Relaxed structures from a DFT study of a vacancy of Se beside a vacancy of Se across the layer in free-standing monolayer GeSe (puckered)

They can include metastable forms and reference structures, such as a clean host or a free molecule. Learned potentials proposed many of the starting structures, and made any amorphous part.

A slab (Ge50Se48), relaxed in HSE06:
98
Lattice="18.9911 0 0 0 23.0254 0 0 0 19" pbc="T T F"
Ge 18.766 22.649 7.551
Se 17.002 20.891 7.842
Ge 15.305 22.861 8.002
Ge 0.005 18.188 8.071
Ge 11.398 0.16 8.249
Ge 15.127 18.298 8.156
Ge 3.773 18.366 8.211
Ge 11.355 18.48 8.246
Se 13.283 21.351 8.247
Ge 3.461 0.123 8.298
Ge 0.006 13.747 8.328
Ge 3.867 13.73 8.347
Ge 7.648 13.705 8.335
Ge 11.372 13.705 8.333
Ge 15.141 13.716 8.308
Se 1.97 16.505 8.294
Se 17.02 16.526 8.263
Ge 7.552 18.511 8.261
Se 1.729 21.22 8.302
Se 9.409 21.544 8.34
Ge 7.421 0.244 8.353
Se 9.465 2.844 8.448
Se 13.596 2.892 8.376
Ge 11.493 4.512 8.43
Ge 11.442 8.961 8.433
Se 5.715 16.714 8.435
Se 13.183 16.654 8.395
Se 9.446 16.785 8.439
Se 5.475 21.536 8.382
Se 17.919 3.148 8.505
Ge 7.389 4.514 8.485
Ge 15.615 4.605 8.51
Ge 7.647 9.023 8.474
Ge 3.826 9.147 8.546
Ge 15.25 9.068 8.462
Se 1.937 12.026 8.509
Se 5.771 11.973 8.517
Se 9.513 11.952 8.531
Se 13.252 11.968 8.499
Se 17.077 12.018 8.49
Se 5.346 2.936 8.59
Se 9.535 7.233 8.611
Se 13.394 7.263 8.589
Ge 0.035 9.206 8.558
Ge 3.224 4.807 8.67
Se 5.701 7.358 8.662
Se 17.191 7.406 8.693
Se 1.911 7.469 8.867
Ge 18.201 0.972 9.681
Ge 1.029 3.688 9.787
Ge 17.166 20.618 10.348
Se 15.793 0.425 10.416
Se 18.95 18.75 10.499
Se 15.205 19.007 10.584
Se 11.562 0.612 10.709
Ge 13.694 2.173 10.742
Se 15.131 14.37 10.734
Se 3.705 19.04 10.65
Se 7.516 19.224 10.673
Se 11.373 19.181 10.662
Ge 1.705 20.627 10.744
Ge 13.342 20.822 10.704
Se 3.26 0.598 10.755
Se 7.434 0.63 10.824
Se 3.851 14.365 10.778
Se 7.625 14.405 10.763
Se 11.347 14.399 10.762
Se 18.978 14.385 10.754
Ge 1.917 16.107 10.775
Ge 13.245 16.119 10.848
Ge 17.045 16.112 10.752
Ge 5.541 20.878 10.809
Ge 9.448 20.945 10.775
Ge 9.493 2.272 10.881
Se 11.513 4.905 10.911
Se 11.432 9.622 10.86
Se 7.656 9.67 10.905
Se 15.197 9.752 10.886
Ge 5.723 16.126 10.885
Ge 9.486 16.161 10.883
Ge 5.321 2.27 10.978
Se 7.574 4.983 10.958
Se 15.381 5.025 10.957
Ge 13.399 6.679 11.041
Se 3.867 9.846 10.962
Se 0.008 9.867 10.972
Ge 9.558 11.377 10.987
Ge 13.265 11.429 10.958
Ge 5.818 11.502 10.985
Ge 1.948 11.591 10.987
Ge 17.049 11.556 10.965
Se 3.745 5.244 11.08
Ge 9.558 6.641 11.056
Ge 5.766 6.836 11.115
Ge 17.141 6.908 11.157
Ge 0.977 1.759 11.449
Se 0.145 5.342 11.425
Ge 1.982 7.093 11.38

A slab (Ge50Se48, charge -1, net moment 1 μB), relaxed in r2SCAN+rVV10:
98
Lattice="18.8253 0 0 0 23.1651 0 0 0 19" pbc="T T F"
Ge 0.172 22.993 7.795
Se 1.907 21.22 8.243
Ge 18.788 18.437 8.329
Ge 3.772 18.463 8.427
Ge 15.063 18.596 8.45
Ge 3.604 23.141 8.382
Ge 15.172 0.154 8.532
Ge 15.173 4.349 8.476
Ge 15.115 9.078 8.498
Ge 0.013 9.177 8.507
Ge 3.789 13.855 8.494
Ge 7.577 13.875 8.55
Ge 11.328 13.868 8.535
Ge 15.022 13.856 8.491
Ge 18.807 13.862 8.467
Se 1.886 16.729 8.522
Se 16.869 16.749 8.536
Ge 7.492 18.556 8.528
Se 17.041 21.54 8.515
Ge 11.263 0.012 8.567
Ge 7.435 0.059 8.56
Se 17.021 2.64 8.565
Ge 7.401 4.523 8.583
Ge 11.294 4.484 8.59
Ge 3.596 4.737 8.609
Se 17.017 7.376 8.62
Ge 11.34 9.096 8.552
Ge 3.787 9.234 8.553
Ge 7.593 9.207 8.583
Se 1.884 12.141 8.623
Se 16.915 12.143 8.625
Ge 11.27 18.652 8.558
Se 5.553 21.494 8.593
Se 13.179 21.497 8.606
Se 13.162 2.733 8.695
Se 9.329 2.819 8.703
Se 5.425 2.863 8.65
Se 9.428 7.408 8.728
Se 13.225 7.357 8.676
Se 1.919 7.506 8.74
Se 5.691 7.524 8.726
Se 5.697 12.138 8.663
Se 9.462 12.143 8.701
Se 13.169 12.102 8.686
Se 5.66 16.754 8.652
Se 9.403 16.869 8.669
Se 13.159 16.913 8.651
Se 9.322 21.478 8.667
Ge 1.252 3.581 9.007
Ge 0.656 1.321 9.852
Se 18.804 19.038 10.748
Ge 1.775 20.863 10.73
Se 3.173 0.57 10.769
Se 0.254 4.982 10.902
Se 15.188 4.991 10.924
Se 15.106 9.736 10.939
Se 18.816 9.835 10.943
Se 3.753 14.457 10.935
Se 15.032 14.503 10.923
Se 18.8 14.488 10.903
Se 3.668 19.144 10.859
Se 15.131 19.257 10.886
Ge 17.064 20.921 10.949
Se 11.238 0.519 11.042
Se 15.181 0.465 11.018
Se 7.315 0.582 11.012
Ge 5.209 2.21 11.042
Ge 17.259 2.237 10.987
Se 7.488 5.114 11.037
Se 11.337 5.07 11.039
Ge 17.127 6.64 11.02
Se 11.339 9.734 10.991
Se 7.583 9.849 11.025
Se 3.785 9.87 10.992
Se 7.557 14.486 10.993
Se 11.317 14.549 10.967
Ge 1.867 16.208 10.992
Ge 16.918 16.233 10.996
Se 7.424 19.179 10.965
Se 11.267 19.207 10.999
Ge 5.519 20.901 11.037
Ge 13.208 20.976 11.037
Se 3.81 5.281 11.053
Ge 13.303 6.743 11.118
Ge 9.498 11.526 11.145
Ge 13.222 11.453 11.122
Ge 16.927 11.53 11.073
Ge 1.869 11.574 11.079
Ge 5.686 11.585 11.119
Ge 5.641 16.188 11.097
Ge 9.421 16.265 11.107
Ge 13.194 16.277 11.087
Ge 9.341 20.904 11.111
Ge 9.296 2.238 11.152
Ge 13.253 2.162 11.153
Ge 9.432 6.789 11.172
Ge 1.87 6.895 11.205
Ge 5.709 6.96 11.184

A slab (Ge50Se48, charge -1, net moment 1 μB), relaxed in HSE06:
98
Lattice="18.9911 0 0 0 23.0254 0 0 0 19" pbc="T T F"
Ge 0.185 22.802 7.761
Se 1.932 21.033 8.229
Ge 18.96 18.291 8.365
Ge 3.63 22.964 8.366
Ge 15.322 4.288 8.485
Ge 18.975 13.777 8.549
Ge 3.807 18.322 8.467
Ge 15.194 18.467 8.485
Se 17.2 21.374 8.507
Ge 7.494 0.043 8.569
Ge 15.325 0.145 8.557
Se 17.169 2.551 8.559
Se 5.473 2.845 8.638
Ge 11.403 4.443 8.613
Ge 7.474 4.496 8.606
Ge 3.638 4.744 8.627
Ge 11.448 9.044 8.621
Ge 15.247 9.041 8.57
Ge 0.022 9.143 8.58
Ge 3.83 9.201 8.63
Ge 3.83 13.771 8.579
Ge 7.651 13.791 8.635
Ge 11.428 13.785 8.617
Ge 15.155 13.774 8.572
Se 1.908 16.581 8.556
Se 17.016 16.61 8.565
Ge 7.559 18.432 8.577
Ge 11.37 18.545 8.612
Se 5.598 21.33 8.591
Se 13.29 21.328 8.603
Ge 11.366 23.012 8.58
Se 13.29 2.682 8.687
Se 9.416 2.781 8.696
Se 13.349 7.304 8.712
Se 17.168 7.349 8.657
Ge 7.668 9.16 8.655
Se 1.905 12.056 8.685
Se 5.758 12.051 8.729
Se 17.063 12.057 8.689
Se 5.716 16.618 8.693
Se 9.487 16.752 8.713
Se 13.272 16.794 8.69
Se 9.397 21.318 8.664
Se 9.52 7.353 8.765
Se 1.948 7.468 8.783
Se 5.748 7.479 8.765
Se 13.283 12.019 8.757
Se 9.551 12.055 8.772
Ge 1.27 3.583 8.995
Ge 0.672 1.3 9.813
Se 3.177 0.55 10.743
Ge 1.793 20.721 10.722
Se 18.976 18.89 10.78
Se 0.264 4.929 10.913
Se 15.339 4.918 10.934
Se 3.697 19.009 10.894
Se 15.274 19.128 10.917
Ge 17.219 20.783 10.948
Se 15.32 0.421 11.043
Se 7.372 0.558 11.02
Ge 5.236 2.186 11.021
Ge 17.447 2.199 10.98
Ge 17.283 6.581 11.042
Se 15.237 9.664 11.016
Se 18.986 9.765 11.021
Se 3.792 14.355 11.02
Se 15.165 14.414 11.002
Se 18.966 14.391 10.983
Se 11.418 14.465 11.046
Ge 1.886 16.111 11.033
Ge 17.069 16.145 11.032
Se 7.483 19.058 11.009
Se 11.362 19.087 11.05
Ge 5.564 20.776 11.042
Ge 13.333 20.862 11.038
Se 11.34 0.483 11.054
Ge 13.379 2.121 11.147
Ge 9.376 2.205 11.143
Se 11.446 4.998 11.065
Se 7.56 5.054 11.064
Se 3.847 5.226 11.082
Ge 13.433 6.667 11.141
Se 11.445 9.65 11.065
Se 3.827 9.803 11.075
Se 7.657 9.767 11.103
Ge 1.892 11.509 11.141
Ge 17.078 11.459 11.136
Se 7.631 14.395 11.076
Ge 5.696 16.092 11.145
Ge 13.31 16.193 11.132
Ge 9.422 20.789 11.116
Ge 9.526 6.722 11.2
Ge 1.894 6.842 11.239
Ge 5.763 6.902 11.215
Ge 9.588 11.442 11.213
Ge 13.338 11.378 11.19
Ge 5.747 11.515 11.183
Ge 9.508 16.184 11.155

A slab (Ge50Se48, charge -2), relaxed in r2SCAN+rVV10:
98
Lattice="18.8253 0 0 0 23.1651 0 0 0 19" pbc="T T F"
Ge 0.062 0.14 7.927
Ge 0.001 18.504 7.915
Ge 3.735 18.489 8.03
Ge 7.496 18.466 8.009
Ge 15.077 18.662 8.047
Se 16.993 21.569 7.97
Ge 3.725 23.133 7.966
Ge 3.767 13.838 8.087
Ge 7.557 13.882 8.116
Ge 11.346 13.894 8.095
Ge 15.054 13.866 8.065
Ge 18.808 13.85 8.069
Se 1.867 16.737 8.108
Se 5.603 16.734 8.148
Se 9.398 16.757 8.117
Se 16.905 16.832 8.124
Ge 11.273 18.604 8.073
Se 1.853 21.435 8.127
Se 5.603 21.362 8.107
Se 13.104 21.4 8.067
Ge 7.457 23.111 8.109
Ge 11.214 23.094 8.067
Ge 15.068 0.101 8.181
Ge 0.034 9.148 8.21
Ge 11.364 9.103 8.215
Ge 15.119 9.079 8.18
Ge 7.564 9.181 8.23
Se 16.924 12.131 8.24
Se 13.208 16.913 8.159
Se 9.318 21.369 8.161
Se 16.996 2.496 8.28
Ge 15.227 4.316 8.263
Ge 11.316 4.515 8.298
Ge 3.77 9.225 8.253
Se 1.867 12.122 8.252
Se 5.672 12.127 8.268
Se 13.194 12.129 8.272
Se 9.468 12.168 8.257
Se 13.182 2.757 8.38
Se 9.325 2.898 8.389
Ge 0.513 3.624 8.395
Ge 7.419 4.647 8.353
Se 9.444 7.435 8.431
Se 13.238 7.361 8.4
Se 17.006 7.381 8.361
Se 5.506 2.959 8.496
Se 1.935 7.488 8.467
Se 5.657 7.503 8.462
Ge 3.337 4.288 8.873
Ge 18.392 1.402 10.194
Se 18.816 19.122 10.327
Se 3.607 0.515 10.381
Ge 17.07 21.042 10.395
Ge 1.965 2.588 10.53
Se 3.737 14.481 10.515
Se 7.548 14.509 10.539
Se 18.79 14.514 10.492
Se 11.339 14.584 10.514
Se 15.056 14.555 10.481
Se 7.454 19.043 10.453
Se 3.713 19.065 10.478
Se 11.266 19.084 10.497
Se 15.144 19.315 10.473
Ge 1.834 20.858 10.537
Ge 13.253 21.064 10.545
Se 14.983 0.232 10.647
Se 7.45 0.423 10.585
Se 11.181 0.414 10.551
Se 0.15 5.003 10.553
Se 11.346 9.829 10.625
Se 15.096 9.802 10.6
Se 7.593 9.919 10.646
Se 18.806 9.882 10.627
Ge 1.857 16.234 10.57
Ge 5.631 16.215 10.608
Ge 9.43 16.302 10.576
Ge 13.208 16.331 10.599
Ge 16.933 16.282 10.575
Ge 9.376 20.75 10.614
Ge 5.586 20.792 10.559
Se 15.165 4.975 10.696
Se 3.775 9.906 10.679
Ge 13.232 11.541 10.721
Ge 1.859 11.613 10.72
Ge 5.68 11.634 10.732
Ge 9.495 11.611 10.711
Ge 16.924 11.585 10.701
Ge 13.205 1.987 10.805
Ge 5.507 2.104 10.831
Ge 9.328 2.143 10.786
Se 11.341 5.088 10.75
Se 7.527 5.216 10.807
Ge 13.305 6.734 10.85
Ge 17.07 6.672 10.775
Ge 1.803 6.919 10.931
Ge 9.478 6.854 10.89
Ge 5.739 7.08 10.944
Se 3.84 5.431 11.085

A slab (Ge50Se48), relaxed in r2SCAN+rVV10:
98
Lattice="18.8253 0 0 0 23.1651 0 0 0 19" pbc="T T F"
Ge 0.006 22.818 7.677
Ge 15.019 0.005 8.421
Ge 18.821 18.443 8.419
Se 16.89 21.363 8.399
Ge 3.58 0.165 8.504
Se 16.989 2.634 8.477
Ge 3.757 18.453 8.502
Ge 15.029 18.528 8.487
Se 1.913 21.387 8.495
Ge 11.218 23.15 8.524
Ge 7.445 0.111 8.592
Ge 15.173 4.491 8.615
Ge 11.31 4.592 8.634
Ge 7.508 4.651 8.624
Ge 15.22 9.036 8.609
Ge 0.058 9.112 8.622
Ge 11.394 9.136 8.612
Ge 3.755 9.19 8.647
Ge 7.573 9.208 8.63
Ge -0.002 13.83 8.573
Ge 3.778 13.812 8.594
Ge 7.563 13.808 8.616
Ge 11.335 13.811 8.605
Ge 15.061 13.831 8.577
Se 1.889 16.719 8.64
Se 16.907 16.767 8.628
Ge 7.456 18.51 8.558
Ge 11.232 18.557 8.568
Se 13.094 21.406 8.593
Se 5.562 2.944 8.727
Se 9.379 2.895 8.74
Se 13.192 2.851 8.719
Ge 3.561 4.521 8.722
Se 13.286 7.36 8.719
Se 9.467 7.459 8.75
Se 1.882 12.102 8.746
Se 16.94 12.115 8.746
Se 5.628 16.732 8.743
Se 9.35 16.81 8.732
Se 13.132 16.832 8.706
Se 9.285 21.472 8.672
Se 5.473 21.647 8.705
Se 17.087 7.286 8.755
Se 5.68 7.487 8.77
Se 5.677 12.087 8.758
Se 9.464 12.077 8.763
Se 13.21 12.076 8.773
Se 1.932 7.437 8.857
Ge 18.765 1.228 9.661
Ge 1.815 2.849 9.741
Se 18.803 19.102 10.842
Se 15.056 0.406 10.916
Se 3.283 1.015 10.909
Se 3.67 19.167 10.94
Se 15.093 19.223 10.922
Ge 16.993 20.929 10.882
Se 11.237 0.525 10.997
Ge 16.869 2.244 10.976
Se 0.425 4.718 11.044
Se 15.145 9.694 11.049
Se 3.753 14.43 11.041
Se 11.3 14.494 11.039
Se 15.046 14.504 11.009
Se 18.806 14.48 11.01
Se 7.394 19.212 10.988
Se 11.221 19.159 11.005
Ge 1.78 20.883 10.967
Ge 13.139 20.902 11.049
Se 7.402 0.614 11.051
Se 15.22 5.017 11.073
Se 11.374 5.145 11.092
Se 3.881 5.205 11.134
Se 7.571 5.183 11.086
Ge 17.293 6.478 11.124
Se 11.38 9.709 11.067
Se 0.009 9.783 11.062
Se 3.786 9.813 11.095
Se 7.581 9.792 11.089
Se 7.545 14.427 11.062
Ge 1.876 16.187 11.114
Ge 16.929 16.228 11.098
Ge 5.508 20.929 11.134
Ge 9.327 20.896 11.125
Ge 13.197 2.163 11.151
Ge 9.363 2.287 11.185
Ge 5.483 2.372 11.171
Ge 13.319 6.825 11.175
Ge 9.483 6.885 11.21
Ge 5.722 6.955 11.223
Ge 13.269 11.428 11.214
Ge 1.879 11.522 11.206
Ge 5.677 11.53 11.217
Ge 9.498 11.475 11.211
Ge 16.965 11.492 11.197
Ge 5.642 16.144 11.196
Ge 9.398 16.201 11.18
Ge 13.171 16.239 11.154
Ge 1.888 6.729 11.323

A slab (Ge50Se48), relaxed in HSE06:
98
Lattice="18.9911 0 0 0 23.0254 0 0 0 19" pbc="T T F"
Ge 0.018 22.637 7.661
Ge 15.158 0.008 8.449
Se 17.098 2.571 8.449
Se 17.043 21.216 8.414
Ge 3.602 0.168 8.537
Ge 3.793 18.336 8.543
Ge 18.988 18.331 8.46
Ge 15.159 18.431 8.52
Se 1.939 21.234 8.529
Ge 7.496 0.132 8.639
Ge 15.298 4.471 8.618
Ge 7.57 4.637 8.647
Ge 15.355 9 8.638
Ge 11.492 9.098 8.638
Ge 3.812 13.746 8.639
Ge 11.437 13.743 8.643
Ge 15.191 13.766 8.615
Ge 18.987 13.766 8.613
Se 17.055 16.661 8.647
Ge 7.522 18.4 8.601
Ge 11.326 18.468 8.616
Se 13.2 21.263 8.606
Ge 11.311 23.012 8.555
Se 13.308 2.828 8.721
Se 5.601 2.93 8.734
Se 9.458 2.878 8.747
Ge 3.612 4.539 8.723
Ge 11.408 4.574 8.654
Se 13.407 7.318 8.714
Ge 0.064 9.081 8.653
Ge 3.788 9.166 8.686
Ge 7.645 9.184 8.662
Ge 7.635 13.739 8.659
Se 1.909 16.603 8.667
Se 13.24 16.739 8.73
Se 9.353 21.346 8.697
Se 17.241 7.251 8.763
Se 9.551 7.419 8.751
Se 5.737 7.466 8.776
Se 1.898 12.035 8.763
Se 5.732 12.015 8.775
Se 9.554 12.004 8.784
Se 13.326 12.005 8.795
Se 17.086 12.049 8.765
Se 5.682 16.614 8.776
Se 9.432 16.708 8.764
Se 5.51 21.525 8.754
Se 1.951 7.407 8.878
Ge 18.93 1.228 9.623
Ge 1.823 2.869 9.729
Se 15.192 0.39 10.943
Se 3.273 1.049 10.925
Se 18.969 18.97 10.886
Ge 17.137 20.804 10.902
Se 11.337 0.522 11.026
Ge 17.025 2.232 10.957
Se 15.175 14.422 11.048
Se 3.705 19.033 10.984
Se 7.457 19.093 11.031
Se 15.226 19.104 10.956
Ge 1.802 20.743 11.001
Se 7.458 0.63 11.094
Se 0.469 4.653 11.078
Se 15.361 4.983 11.078
Se 11.477 5.117 11.11
Se 3.925 5.191 11.141
Se 7.635 5.157 11.108
Ge 17.456 6.427 11.118
Se 11.485 9.638 11.097
Se 15.277 9.635 11.079
Se 0.007 9.734 11.093
Se 7.654 9.735 11.125
Se 3.821 9.766 11.135
Se 3.788 14.331 11.09
Se 7.617 14.329 11.109
Se 11.402 14.407 11.079
Se 18.968 14.391 11.053
Ge 1.892 16.093 11.142
Ge 17.075 16.145 11.119
Se 11.312 19.052 11.054
Ge 13.254 20.795 11.064
Ge 13.318 2.155 11.155
Ge 9.442 2.292 11.196
Ge 5.504 2.392 11.181
Ge 13.439 6.798 11.169
Ge 5.779 6.943 11.228
Ge 9.569 6.859 11.21
Ge 9.588 11.414 11.231
Ge 13.385 11.364 11.234
Ge 17.112 11.439 11.215
Ge 1.895 11.476 11.224
Ge 5.732 11.482 11.235
Ge 5.697 16.044 11.229
Ge 9.485 16.111 11.212
Ge 13.283 16.158 11.178
Ge 5.557 20.801 11.178
Ge 9.402 20.791 11.151
Ge 1.913 6.696 11.339

A slab (Ge50Se48, charge +2), relaxed in HSE06:
98
Lattice="18.9911 0 0 0 23.0254 0 0 0 19" pbc="T T F"
Ge 3.711 22.939 7.961
Ge 7.512 0.054 8.137
Ge 11.371 0.128 8.248
Se 5.601 3.158 8.204
Ge 7.653 13.656 8.238
Ge 18.969 18.248 8.188
Ge 3.801 18.284 8.218
Ge 7.597 18.41 8.203
Ge 15.22 18.352 8.202
Ge 11.414 18.465 8.223
Se 1.887 21.122 8.217
Ge 11.404 4.626 8.332
Ge 7.657 4.724 8.261
Ge 3.932 5.093 8.285
Se 5.603 7.332 8.315
Ge 7.637 9.117 8.303
Ge 3.71 9.179 8.3
Ge 11.398 13.64 8.255
Ge 3.811 13.705 8.259
Ge 15.156 13.719 8.309
Ge 18.965 13.726 8.297
Se 5.616 21.309 8.31
Se 9.455 21.403 8.32
Ge 15.208 0.307 8.394
Se 9.478 2.911 8.364
Se 13.359 2.904 8.405
Ge 15.32 4.603 8.435
Se 9.539 7.391 8.394
Ge 15.256 9.04 8.385
Ge 11.508 9.056 8.373
Ge 18.92 9.194 8.414
Se 9.523 11.861 8.429
Se 1.888 11.987 8.42
Se 5.73 11.968 8.403
Se 1.893 16.554 8.367
Se 5.728 16.616 8.357
Se 17.057 16.557 8.399
Se 9.527 16.734 8.398
Se 13.294 16.707 8.426
Se 13.392 21.515 8.385
Se 17.224 21.596 8.449
Se 17.357 2.817 8.491
Se 13.398 7.239 8.527
Se 1.816 7.478 8.524
Se 13.29 11.941 8.47
Se 17.057 12.006 8.466
Ge 0.245 22.893 8.493
Se 17.14 7.328 8.591
Ge 0.665 3.88 8.902
Ge 1.016 1.566 10.084
Se 3.377 0.771 10.341
Se 7.361 0.686 10.574
Ge 5.441 2.47 10.615
Se 0.005 18.915 10.645
Se 7.566 19.064 10.649
Se 15.255 19.098 10.639
Se 11.31 0.62 10.72
Se 3.832 14.301 10.712
Se 7.647 14.32 10.675
Se 11.381 14.327 10.69
Se 3.795 18.901 10.676
Se 11.412 19.151 10.659
Ge 9.342 2.329 10.816
Se 7.558 5.144 10.755
Se 11.375 5.096 10.826
Se 3.731 5.163 10.76
Ge 5.675 6.887 10.831
Se 7.572 9.58 10.756
Se 11.43 9.586 10.831
Se 3.812 9.73 10.76
Se 15.204 9.69 10.825
Se 15.147 14.327 10.765
Se 18.984 14.3 10.757
Ge 1.914 16.018 10.845
Ge 5.738 16.037 10.819
Ge 9.509 16.078 10.845
Ge 1.915 20.609 10.753
Ge 5.636 20.726 10.785
Ge 9.458 20.834 10.78
Ge 13.33 20.846 10.821
Se 15.197 0.771 10.877
Ge 13.159 2.398 10.879
Ge 16.983 2.546 10.921
Se 15.329 4.909 10.948
Ge 9.479 6.88 10.877
Se 18.975 9.779 10.859
Ge 9.51 11.306 10.894
Ge 5.722 11.426 10.866
Ge 13.303 11.397 10.937
Ge 1.91 11.494 10.895
Ge 17.055 11.489 10.941
Ge 17.073 16.032 10.875
Ge 13.262 16.065 10.882
Ge 17.194 20.702 10.908
Se 0.122 5.109 11.026
Ge 13.318 6.737 10.975
Ge 17.172 6.765 11.039
Ge 1.901 6.959 10.994

A slab (Ge50Se48, charge +1, net moment 1 μB), relaxed in HSE06:
98
Lattice="18.9911 0 0 0 23.0254 0 0 0 19" pbc="T T F"
Ge 0.196 22.866 7.893
Ge 18.964 18.246 8.125
Se 1.903 21.063 8.087
Ge 3.647 22.966 8.129
Ge 7.496 0.129 8.212
Ge 11.404 0.149 8.228
Ge 15.308 0.148 8.228
Ge 3.813 18.31 8.19
Ge 7.591 18.441 8.219
Ge 15.204 18.378 8.172
Ge 11.4 18.488 8.211
Se 9.418 2.873 8.336
Se 5.356 2.951 8.321
Ge 7.425 4.569 8.274
Ge 11.39 4.582 8.32
Ge 3.397 4.791 8.326
Ge 11.434 8.981 8.306
Ge 15.246 9.033 8.345
Ge 7.596 9.077 8.29
Ge 3.83 13.737 8.261
Ge 7.651 13.696 8.257
Ge 11.402 13.667 8.253
Ge 15.14 13.706 8.268
Ge 18.968 13.747 8.274
Se 1.914 16.56 8.31
Se 17.032 16.555 8.315
Se 5.604 21.37 8.324
Se 17.211 21.41 8.335
Se 9.454 21.465 8.312
Se 13.381 21.471 8.304
Se 13.423 2.906 8.371
Se 17.59 2.915 8.439
Ge 15.372 4.624 8.405
Se 9.486 7.29 8.407
Se 5.64 7.382 8.403
Ge 3.754 9.168 8.355
Ge 18.973 9.173 8.383
Se 9.522 11.924 8.428
Se 13.274 11.93 8.446
Se 1.903 12.027 8.409
Se 5.739 11.989 8.408
Se 17.061 12.008 8.424
Se 5.744 16.638 8.375
Se 13.273 16.726 8.384
Se 9.511 16.753 8.389
Se 13.378 7.233 8.452
Se 17.164 7.343 8.537
Se 1.865 7.449 8.627
Ge 0.93 3.641 9.177
Ge 0.877 1.252 9.963
Se 3.252 0.572 10.574
Se 18.974 18.853 10.566
Se 3.761 18.963 10.638
Se 15.24 19.079 10.611
Se 11.411 19.173 10.637
Ge 1.832 20.635 10.59
Se 11.402 0.641 10.695
Se 15.375 0.647 10.702
Se 7.384 0.662 10.664
Ge 5.337 2.33 10.73
Se 7.497 5.041 10.75
Se 7.598 9.631 10.746
Se 3.832 14.333 10.709
Se 7.649 14.347 10.697
Se 15.14 14.34 10.709
Se 18.973 14.339 10.721
Se 11.389 14.364 10.684
Se 7.569 19.114 10.653
Ge 13.349 20.858 10.75
Ge 17.399 2.197 10.809
Ge 9.388 2.329 10.791
Ge 13.354 2.343 10.82
Se 11.396 5.026 10.8
Se 3.699 5.16 10.765
Se 11.41 9.555 10.754
Se 15.203 9.662 10.786
Se 3.821 9.782 10.794
Se 18.984 9.8 10.813
Ge 1.908 16.06 10.788
Ge 5.739 16.066 10.828
Ge 9.515 16.108 10.832
Ge 13.271 16.096 10.834
Ge 17.052 16.067 10.79
Ge 17.2 20.688 10.782
Ge 5.616 20.767 10.778
Ge 9.47 20.878 10.76
Se 15.316 5.004 10.87
Ge 13.335 6.739 10.92
Ge 5.668 6.847 10.858
Ge 9.454 6.756 10.871
Ge 9.528 11.322 10.878
Ge 13.274 11.347 10.898
Ge 1.912 11.534 10.878
Ge 5.754 11.461 10.87
Ge 17.048 11.483 10.89
Ge 17.196 6.757 10.976
Se 0.159 5.065 11.068
Ge 1.904 6.935 11.107

A slab (Ge50Se48, charge +1, net moment 1 μB), relaxed in HSE06:
98
Lattice="18.9911 0 0 0 23.0254 0 0 0 19" pbc="T T F"
Ge 0.147 22.889 7.894
Se 1.901 21.13 8.144
Ge 3.674 22.991 8.083
Ge 18.967 18.29 8.234
Ge 7.518 0.122 8.279
Se 5.584 3.15 8.346
Ge 3.807 18.341 8.276
Ge 15.191 18.409 8.322
Ge 7.582 18.46 8.338
Ge 11.406 0.128 8.36
Ge 15.275 0.135 8.375
Ge 11.464 4.61 8.434
Ge 7.66 4.711 8.407
Ge 3.91 5.081 8.42
Ge 7.63 9.11 8.432
Ge 3.708 9.18 8.43
Ge 7.62 13.727 8.387
Ge 11.371 13.713 8.393
Ge 3.819 13.762 8.381
Ge 15.143 13.784 8.413
Ge 18.97 13.79 8.396
Se 1.909 16.598 8.424
Ge 11.383 18.506 8.363
Se 5.617 21.389 8.411
Se 13.355 21.439 8.448
Se 17.187 21.41 8.43
Se 9.452 21.451 8.437
Se 9.504 2.913 8.469
Se 13.41 2.889 8.508
Se 17.345 2.872 8.485
Ge 15.324 4.633 8.474
Se 5.6 7.334 8.453
Se 9.527 7.398 8.541
Ge 11.466 9.124 8.469
Ge 15.231 9.141 8.477
Ge 18.936 9.246 8.497
Se 9.489 11.947 8.549
Se 5.721 12.013 8.54
Se 1.896 12.051 8.525
Se 17.036 16.6 8.454
Se 5.729 16.665 8.486
Se 13.261 16.746 8.533
Se 9.496 16.768 8.529
Se 13.358 7.368 8.602
Se 17.125 7.433 8.642
Se 1.809 7.496 8.642
Se 13.267 12.008 8.573
Se 17.053 12.074 8.555
Ge 0.654 3.894 8.876
Ge 0.862 1.483 9.78
Se 3.235 0.772 10.458
Se 7.378 0.723 10.716
Ge 5.362 2.428 10.744
Se 0.012 18.932 10.666
Se 3.749 19.025 10.715
Ge 1.847 20.727 10.658
Se 11.395 0.632 10.827
Se 3.819 14.368 10.826
Se 7.62 14.378 10.826
Se 11.361 14.38 10.828
Se 18.983 14.378 10.844
Se 7.541 19.135 10.772
Se 15.244 19.101 10.759
Se 11.384 19.177 10.793
Se 15.358 0.613 10.852
Ge 17.44 2.162 10.85
Ge 9.412 2.343 10.918
Se 7.565 5.125 10.895
Se 11.424 5.091 10.91
Se 15.287 5.054 10.94
Se 3.718 5.168 10.891
Se 7.561 9.613 10.873
Se 11.404 9.667 10.924
Se 3.795 9.756 10.879
Se 15.196 9.76 10.924
Se 18.968 9.839 10.941
Se 15.143 14.394 10.862
Ge 1.91 16.104 10.905
Ge 5.717 16.104 10.944
Ge 17.069 16.114 10.928
Ge 17.197 20.738 10.883
Ge 5.607 20.809 10.873
Ge 9.45 20.886 10.894
Ge 13.334 20.864 10.899
Ge 13.373 2.319 10.966
Se 0.072 5.081 11.04
Ge 9.522 6.842 11.013
Ge 5.676 6.876 10.962
Ge 5.711 11.445 10.993
Ge 9.483 11.364 11.004
Ge 1.907 11.539 10.993
Ge 13.284 11.46 11.035
Ge 17.054 11.552 11.025
Ge 9.487 16.132 10.973
Ge 13.249 16.124 10.982
Ge 13.36 6.797 11.059
Ge 17.168 6.805 11.08
Ge 1.839 6.924 11.106
